Relaxed point defects in ZnMoN2 (P63mc)

Each is one defect in a periodic cell, named by the atoms that it adds and removes. Nearby atoms may have rearranged, and its site needn't be the most stable one. Unless it was free, the lattice is the bulk crystal's, which may come from another functional.

C in place of one N atom (CMo24N47Zn24, charge -1), loosely relaxed in r2SCAN:
96
Lattice="8.7456 5.0493 0 0 10.0986 0 0 0 11.4091" pbc="T T T"
Zn 4.372 4.207 0
Zn 2.915 6.733 0.001
Zn 4.372 9.256 -0.001
Zn 5.829 11.781 0.001
N 1.457 0.841 1.279
N 2.913 3.366 1.281
N 5.826 3.367 1.281
N 1.454 5.893 1.28
N 4.369 5.892 1.281
N 7.283 5.892 1.279
N 2.912 8.416 1.281
N 5.826 8.417 1.282
N 8.742 8.418 1.279
N 4.37 10.941 1.281
N 7.284 10.942 1.281
N 8.742 13.465 1.281
Mo 0 1.682 2.611
Mo 2.915 1.682 2.614
Mo 1.456 4.21 2.613
Mo 4.37 4.209 2.616
Mo 7.285 4.209 2.614
Mo 2.912 6.731 2.616
Mo 5.826 6.732 2.615
Mo 1.456 9.257 2.614
Mo 4.37 9.257 2.616
Mo 7.286 9.259 2.613
Mo 5.827 11.782 2.616
Mo 8.743 11.781 2.616
N 0 3.375 3.821
N 2.915 3.366 3.829
N 5.829 3.366 3.828
N 1.456 5.891 3.829
N 4.371 5.89 3.83
N 7.279 5.887 3.822
N 2.913 8.414 3.829
N 5.829 8.416 3.829
N 1.467 10.934 3.824
N 4.372 10.939 3.829
N 7.286 10.941 3.829
N 8.744 13.464 3.829
Zn 1.397 0.869 5.709
Zn 2.906 3.356 5.71
Zn 5.835 3.373 5.708
Zn 1.453 5.874 5.708
Zn 4.382 5.889 5.71
Zn 7.35 5.919 5.708
Zn 8.74 8.344 5.707
Zn 0.001 8.417 5.709
Zn 2.91 8.42 5.709
Zn 5.835 8.406 5.709
Zn 4.362 10.939 5.709
Zn 7.29 10.929 5.708
C 0.001 1.683 6.981
N 1.47 4.223 6.986
N 4.378 4.208 6.986
N 0.001 6.728 6.985
N 2.916 6.733 6.984
N 5.81 6.736 6.986
N 1.464 9.241 6.985
N 4.368 9.258 6.984
N 7.279 9.273 6.985
N 2.936 11.784 6.988
N 5.83 11.781 6.983
N 7.28 14.29 6.984
Mo 0.003 3.367 8.31
Mo 2.922 3.37 8.323
Mo 1.464 5.889 8.323
Mo 4.372 5.889 8.323
Mo 7.287 5.89 8.309
Mo 0.001 8.41 8.321
Mo 2.913 8.413 8.323
Mo 5.829 8.421 8.321
Mo 1.462 10.939 8.311
Mo 4.379 10.938 8.323
Mo 7.285 10.941 8.323
Mo 5.838 13.461 8.323
N 0.003 1.681 9.533
N 2.925 1.69 9.531
N 1.471 4.205 9.532
N 4.381 4.206 9.535
N 0.003 6.727 9.533
N 2.919 6.732 9.536
N 5.827 6.74 9.53
N 1.454 9.247 9.531
N 4.371 9.255 9.534
N 7.283 9.257 9.531
N 5.833 11.78 9.537
N 7.297 14.297 9.532
Zn 0.001 1.683 11.405
Zn 2.915 1.684 11.404
Zn 1.458 4.207 11.405
Zn 7.289 4.208 11.406
Zn 5.829 6.734 11.404
Zn 1.455 9.256 11.405
Zn 7.286 9.257 11.405
Zn 8.744 11.783 11.408

C in place of one N atom (CMo24N47Zn24, charge +1), loosely relaxed in r2SCAN:
96
Lattice="8.7456 5.0493 0 0 10.0986 0 0 0 11.4091" pbc="T T T"
Zn 4.347 4.194 0.015
Zn 5.802 6.746 0.006
Zn 8.645 6.695 0.038
Zn 2.913 6.752 0.011
Zn 1.452 9.286 0.002
Zn 8.72 11.795 0.001
Zn 7.266 14.289 0.014
Zn 1.416 4.26 0.054
N 1.451 0.84 1.298
N 2.902 3.364 1.288
N 5.82 3.367 1.28
N 1.446 5.889 1.274
N 4.359 5.892 1.281
N 7.276 5.89 1.288
N 2.906 8.416 1.275
N 5.821 8.417 1.268
N 8.715 8.429 1.316
N 4.362 10.941 1.275
N 7.28 10.941 1.265
N 8.734 13.471 1.277
Mo 2.907 1.681 2.615
Mo 1.447 4.208 2.626
Mo 4.361 4.209 2.617
Mo 7.278 4.209 2.619
Mo 2.905 6.73 2.615
Mo 5.82 6.732 2.615
Mo 8.738 6.734 2.625
Mo 1.45 9.258 2.615
Mo 4.363 9.258 2.603
Mo 7.273 9.262 2.608
Mo 5.822 11.781 2.604
Mo 8.735 11.784 2.608
N 1.454 0.84 3.829
N 2.909 3.363 3.829
N 5.823 3.364 3.824
N 1.446 5.894 3.826
N 4.363 5.893 3.829
N 7.277 5.891 3.833
N 2.911 8.413 3.82
N 5.815 8.413 3.812
N 8.733 8.42 3.821
N 4.372 10.936 3.813
N 7.281 10.948 3.812
N 8.735 13.463 3.825
Zn 1.439 0.836 5.7
Zn 0.003 3.373 5.674
Zn 2.91 3.393 5.703
Zn 5.841 3.385 5.7
Zn 1.466 5.874 5.7
Zn 4.383 5.877 5.706
Zn 7.307 5.898 5.71
Zn 0.018 8.417 5.701
Zn 2.906 8.405 5.695
Zn 5.814 8.421 5.68
Zn 4.378 10.946 5.681
Zn 7.279 10.957 5.679
N 7.246 9.283 6.921
N 2.945 11.785 6.946
N 1.465 4.216 7.004
N 4.379 4.213 7.003
N 7.304 4.244 7.016
N 0.022 6.748 6.996
N 2.904 6.713 7.003
N 5.839 6.714 7.007
N 8.743 6.742 6.988
N 1.457 9.243 6.983
N 4.36 9.236 6.966
N 5.852 11.817 6.97
Mo 8.674 8.455 8.227
Mo 2.944 3.292 8.326
Mo 5.84 3.385 8.33
Mo 1.446 5.909 8.336
Mo 4.358 5.878 8.336
Mo 0.009 8.446 8.335
Mo 2.914 8.408 8.322
Mo 5.815 8.411 8.3
Mo 4.416 10.926 8.287
Mo 1.544 10.963 8.305
Mo 7.295 10.967 8.296
Mo 7.283 5.919 8.357
N 4.359 4.187 9.545
N 7.3 4.241 9.542
N 0.008 6.738 9.527
N 2.895 6.716 9.538
N 5.821 6.743 9.536
N 4.382 9.247 9.511
N 1.481 9.285 9.53
N 7.269 9.281 9.481
N 3.039 11.717 9.512
N 5.854 11.789 9.515
C 0.52 2.146 9.709
N 1.293 3.517 9.728
Zn 2.895 1.677 11.398
Zn 7.3 9.233 11.381
Zn 4.369 9.271 11.395
Zn 5.815 11.77 11.397

C in place of one N atom (CMo24N47Zn24, atomic moments summing to 0.8 μB), loosely relaxed in r2SCAN:
96
Lattice="8.7456 5.0493 0 0 10.0986 0 0 0 11.4091" pbc="T T T"
Zn 4.337 4.197 0.018
Zn 1.398 4.272 0.03
Zn 5.791 6.745 0.005
Zn 8.628 6.674 0.045
Zn 7.257 14.279 0.01
N 1.448 0.838 1.297
N 2.897 3.364 1.289
N 5.816 3.365 1.282
N 1.445 5.886 1.266
N 4.357 5.893 1.284
N 7.265 5.884 1.298
N 2.904 8.418 1.276
N 5.82 8.415 1.272
N 8.709 8.419 1.32
N 4.359 10.941 1.277
N 7.278 10.94 1.265
N 8.73 13.47 1.277
Mo 2.905 1.682 2.616
Mo 1.445 4.206 2.623
Mo 4.359 4.208 2.621
Mo 7.273 4.207 2.621
Mo 2.904 6.731 2.612
Mo 5.816 6.73 2.619
Mo 8.734 6.731 2.629
Mo 1.447 9.257 2.612
Mo 4.362 9.256 2.605
Mo 7.274 9.259 2.612
Mo 5.821 11.781 2.606
Mo 8.733 11.782 2.604
N 2.905 3.363 3.836
N 5.819 3.362 3.831
N 1.446 5.892 3.823
N 4.36 5.892 3.832
N 7.273 5.889 3.84
N 2.908 8.414 3.818
N 5.814 8.414 3.818
N 8.733 8.419 3.827
N 1.453 10.936 3.829
N 4.37 10.937 3.815
N 7.278 10.946 3.812
N 8.733 13.462 3.822
Zn 1.451 0.841 5.699
Zn 0.012 3.386 5.684
Zn 2.916 3.401 5.719
Zn 5.84 3.394 5.711
Zn 1.467 5.894 5.7
Zn 4.399 5.883 5.711
Zn 7.309 5.901 5.719
Zn 0.009 8.417 5.7
Zn 2.917 8.412 5.693
Zn 5.827 8.422 5.689
Zn 4.381 10.958 5.685
Zn 7.287 10.971 5.683
N 7.256 9.292 6.928
N 2.945 11.792 6.946
N 0.009 1.697 6.977
N 1.473 4.227 7.013
N 4.381 4.215 7.007
N 7.302 4.249 7.018
N 2.947 6.733 6.976
N 5.856 6.723 7.008
N 0.002 6.756 6.965
N 1.459 9.246 6.966
N 4.377 9.252 6.96
N 5.852 11.818 6.975
Mo 8.687 8.449 8.245
Mo 2.927 3.309 8.349
Mo 5.843 3.386 8.333
Mo 1.484 5.939 8.29
Mo 4.377 5.886 8.337
Mo 0.014 8.438 8.321
Mo 2.929 8.419 8.306
Mo 5.827 8.42 8.303
Mo 1.54 10.945 8.296
Mo 4.413 10.934 8.288
Mo 7.3 10.966 8.303
Mo 7.311 5.926 8.365
N 7.311 4.237 9.543
N 0.024 6.735 9.518
N 2.924 6.733 9.532
N 5.842 6.75 9.538
N 1.485 9.271 9.522
N 4.388 9.255 9.513
N 7.268 9.284 9.491
N 3.027 11.716 9.512
N 5.852 11.79 9.521
N 4.359 4.201 9.553
C 0.439 2.03 9.684
N 1.241 3.429 9.762
Zn 2.87 1.682 11.394
Zn 2.911 6.754 11.407
Zn 7.301 9.226 11.384
Zn 1.446 9.28 11.401
Zn 4.362 9.272 11.394
Zn 5.807 11.766 11.398
Zn 8.716 11.795 11.394

One interstitial H atom (HMo14N28Zn14), relaxed in r2SCAN with the lattice free:
57
Lattice="5.8414 5.0588 0 1.4604 -7.5883 0 0 0 -11.451" pbc="T T T"
Zn 5.835 -3.374 -11.431
Zn 1.462 -0.844 -11.431
Zn 5.84 1.678 -11.431
N 1.407 -4.189 -10.077
N 4.43 -4.19 -10.077
N 2.919 -1.7 -10.147
N 5.848 -1.684 -10.147
N 1.458 0.781 -10.077
N 4.37 0.844 -10.147
N 5.839 3.369 -10.131
Mo 1.458 -5.903 -8.811
Mo 2.92 -3.377 -8.811
Mo 5.846 -3.369 -8.79
Mo 1.461 -0.856 -8.79
Mo 4.379 -0.847 -8.822
Mo 2.917 1.682 -8.811
Mo 5.83 1.685 -8.79
N 1.457 -4.219 -7.593
N 4.38 -4.218 -7.593
N 2.931 -1.693 -7.603
N 5.836 -1.678 -7.603
N 1.459 0.838 -7.593
N 4.37 0.831 -7.603
N 5.839 3.369 -7.582
Zn 1.462 -4.22 -5.719
Zn 4.377 -4.222 -5.719
Zn 2.92 -1.692 -5.727
Zn 5.84 -1.687 -5.727
Zn 1.457 0.843 -5.719
Zn 4.376 0.839 -5.727
Zn 5.839 3.369 -5.707
N 1.456 -5.907 -4.441
N 2.918 -3.374 -4.441
N 5.838 -3.384 -4.425
N 1.452 -0.842 -4.425
N 4.379 -0.847 -4.442
N 2.921 1.682 -4.441
N 5.847 1.686 -4.425
Mo 1.461 -4.219 -3.102
Mo 4.378 -4.222 -3.102
Mo 2.916 -1.68 -3.114
Mo 5.832 -1.697 -3.114
Mo 1.456 0.842 -3.102
Mo 4.389 0.837 -3.114
Mo 5.839 3.369 -3.087
N 1.422 -5.926 -1.928
N 5.832 -3.377 -1.879
N 2.919 -3.334 -1.928
N 1.461 -0.84 -1.879
N 4.379 -0.847 -1.897
N 2.954 1.661 -1.928
N 5.844 1.677 -1.879
H 2.919 -5.062 -0.365
Zn 1.489 -5.89 -0.012
Zn 2.916 -3.411 -0.012
Zn 4.379 -0.847 -0.002
Zn 2.89 1.702 -0.012
